Relaxed structures: P4/mmm MnPd(001) on Fm-3m Cu(100)

2 cells of MnPd(001) on 5 of Cu(100), with [100] along [01-3]; the film is strained by −0.7% and −0.7% in the plane and +0.8% along its normal. The learned potential PET-MAD placed the film on the substrate, for up to three pairs of terminations. DFT then relaxed up to 6 Å on each side of the interface, with the rest of the substrate held and the rest of the film rigid, and the same atoms of each slab alone.

The strained slab of P4/mmm MnPd(001) alone (16 Mn and 16 Pd atoms), relaxed in r2SCAN+rVV10:
32
Lattice="2.5239 5.0479 0 -5.0479 2.5239 0 0 0 25.92" pbc="T T F"
Mn -1.257 1.272 6.613
Mn -3.78 2.534 6.613
Mn 0.005 3.796 6.613
Mn -2.518 5.058 6.613
Pd 0.636 1.903 8.401
Pd -1.887 3.165 8.401
Pd 1.898 4.427 8.401
Pd -0.626 5.689 8.401
Mn -1.256 1.272 10.242
Mn -3.78 2.534 10.242
Mn 0.006 3.796 10.242
Mn -2.518 5.058 10.242
Pd 0.636 1.903 12.053
Pd -1.887 3.165 12.053
Pd 1.899 4.427 12.053
Pd -0.625 5.689 12.053
Mn -1.256 1.272 13.867
Mn -3.78 2.534 13.867
Mn 0.006 3.796 13.867
Mn -2.518 5.058 13.867
Pd 0.636 1.903 15.68
Pd -1.887 3.165 15.68
Pd 1.899 4.427 15.68
Pd -0.625 5.689 15.68
Mn -1.256 1.272 17.494
Mn -3.78 2.534 17.494
Mn 0.006 3.796 17.494
Mn -2.518 5.058 17.494
Pd 0.636 1.903 19.307
Pd -1.887 3.165 19.307
Pd 1.899 4.427 19.307
Pd -0.625 5.689 19.307

The strained slab of P4/mmm MnPd(001) alone (16 Mn and 16 Pd atoms), relaxed in r2SCAN+rVV10:
32
Lattice="2.5239 5.0479 0 -5.0479 2.5239 0 0 0 25.92" pbc="T T F"
Pd -0.032 2.563 6.695
Pd -2.556 3.824 6.695
Pd 1.23 5.087 6.695
Pd -1.294 6.348 6.695
Mn -1.925 1.932 8.381
Mn -4.449 3.193 8.381
Mn -0.663 4.455 8.381
Mn -3.187 5.717 8.381
Pd -0.032 2.562 10.26
Pd -2.556 3.824 10.26
Pd 1.23 5.086 10.26
Pd -1.294 6.348 10.26
Mn -1.925 1.931 12.053
Mn -4.449 3.193 12.053
Mn -0.663 4.455 12.053
Mn -3.187 5.717 12.053
Pd -0.032 2.562 13.867
Pd -2.556 3.824 13.867
Pd 1.23 5.086 13.867
Pd -1.294 6.348 13.867
Mn -1.925 1.931 15.68
Mn -4.449 3.193 15.68
Mn -0.663 4.455 15.68
Mn -3.187 5.717 15.68
Pd -0.032 2.562 17.494
Pd -2.556 3.824 17.494
Pd 1.23 5.086 17.494
Pd -1.294 6.348 17.494
Mn -1.925 1.931 19.307
Mn -4.449 3.193 19.307
Mn -0.663 4.455 19.307
Mn -3.187 5.717 19.307
